Relaxed crystal structures

La2NiGa (P21/m), relaxed in r2SCAN:
{"group": "P2_1/m", "cell": {"a": 5.301, "b": 4.476, "c": 8.492, "beta": 96.76}, "sites": [["La", "2e", 0.2175, 0.25, 0.4519], ["La", "2e", 0.7379, 0.25, 0.9006], ["Ni", "2e", 0.1788, 0.25, 0.7974], ["Ga", "2e", 0.6894, 0.25, 0.2609]]}

LaF3 (P-3c1), no spin, relaxed in r2SCAN:
{"group": "P-3c1", "cell": {"a": 7.184, "c": 7.349}, "sites": [["La", "6f", 0.6581, 0, 0.25], ["F", "12g", 0.3677, 0.0561, 0.0813], ["F", "4d", "1/3", "2/3", 0.1827], ["F", "2a", 0, 0, 0.25]]}

HeLa16 (P3m1), no spin, relaxed in r2SCAN:
{"group": "P3m1", "cell": {"a": 7.59, "c": 12.162}, "sites": [["La", "1a", 0, 0, 0], ["La", "3d", 0.5093, 0.4907, -0.0028], ["La", "1c", "2/3", "1/3", 0.2466], ["La", "3d", 0.1536, 0.8464, 0.267], ["La", "1a", 0, 0, 0.5262], ["La", "3d", 0.5039, 0.4961, 0.496], ["La", "1b", "1/3", "2/3", 0.7551], ["La", "3d", 0.8298, 0.1702, 0.7551], ["He", "1b", "1/3", "2/3", 0.1125]]}

La2NiGa (P21/m), relaxed in revTPSS:
{"group": "P2_1/m", "cell": {"a": 5.371, "b": 4.4, "c": 8.316, "beta": 99.33}, "sites": [["La", "2e", 0.2184, 0.25, 0.4463], ["La", "2e", 0.7381, 0.25, 0.9044], ["Ni", "2e", 0.1788, 0.25, 0.7964], ["Ga", "2e", 0.6782, 0.25, 0.2636]]}
